Relaxed surfaces of BaYPd8B2 (P6/mmm)

Miller indices refer to the conventional cell with roughly a = 5.5 Å, c = 7.6 Å. A slab's termination, or an adsorbate's site, needn't be the most stable one. Unless it was free, the lattice is the bulk crystal's, which may come from another functional.

A (0001) slab (2 B, 1 Ba, 8 Pd and 1 Y atoms), relaxed in RPBE with the first 6 atoms held:
12
Lattice="5.5804 0 0 -2.7902 4.8328 0 0 0 21.1524" pbc="T T F"
Pd 2.79 0 6.685
Pd -1.395 2.416 6.685
Pd 1.395 2.416 6.685
Y 0 0 8.122
B 2.79 1.611 8.122
B 0 3.222 8.122
Pd 2.79 0 9.625
Pd -1.395 2.416 9.625
Pd 1.395 2.416 9.625
Pd 2.79 1.611 11.951
Pd 0 3.222 11.951
Ba 0 0 12.21

A (0001) slab (2 B, 1 Ba, 8 Pd and 1 Y atoms), relaxed in RPBE with the first 6 atoms held:
12
Lattice="5.5804 0 0 -2.7902 4.8328 0 0 0 21.1524" pbc="T T F"
Ba 0 0 6.461
Pd 2.79 1.611 6.727
Pd 0 3.222 6.727
Pd 2.79 0 9.058
Pd -1.395 2.416 9.058
Pd 1.395 2.416 9.058
B 2.79 1.611 10.544
B 0 3.222 10.544
Y 0 0 10.656
Pd 2.79 0 11.987
Pd -1.395 2.416 11.987
Pd 1.395 2.416 11.987

A (0001) slab with CO added as an adsorbate (2 B, 1 Ba, 1 C, 1 O, 8 Pd and 1 Y atoms), relaxed in RPBE with the first 6 atoms held:
14
Lattice="5.5804 0 0 -2.7902 4.8328 0 0 0 21.1524" pbc="T T F"
Pd 2.79 0 6.685
Pd -1.395 2.416 6.685
Pd 1.395 2.416 6.685
Y 0 0 8.122
B 2.79 1.611 8.122
B 0 3.222 8.122
Pd 2.79 0.011 9.637
Pd 1.404 2.411 9.637
Pd 4.176 2.411 9.637
Pd 0 3.222 11.933
Pd 2.79 1.611 12.076
Ba 0 0 12.193
C 2.79 1.611 13.972
O 2.79 1.611 15.14

A (0001) slab with CO added as an adsorbate (2 B, 1 Ba, 1 C, 1 O, 8 Pd and 1 Y atoms), relaxed in RPBE with the first 6 atoms held:
14
Lattice="5.5804 0 0 -2.7902 4.8328 0 0 0 21.1524" pbc="T T F"
Pd 2.79 0 6.685
Pd -1.395 2.416 6.685
Pd 1.395 2.416 6.685
Y 0 0 8.122
B 2.79 1.611 8.122
B 0 3.222 8.122
Pd -1.395 2.416 9.583
Pd 2.79 0 9.667
Pd 1.395 2.416 9.667
Ba 0 0 12.117
Pd 2.934 1.694 12.055
Pd -0.143 3.139 12.055
C -1.395 2.416 13.531
O -1.395 2.416 14.719
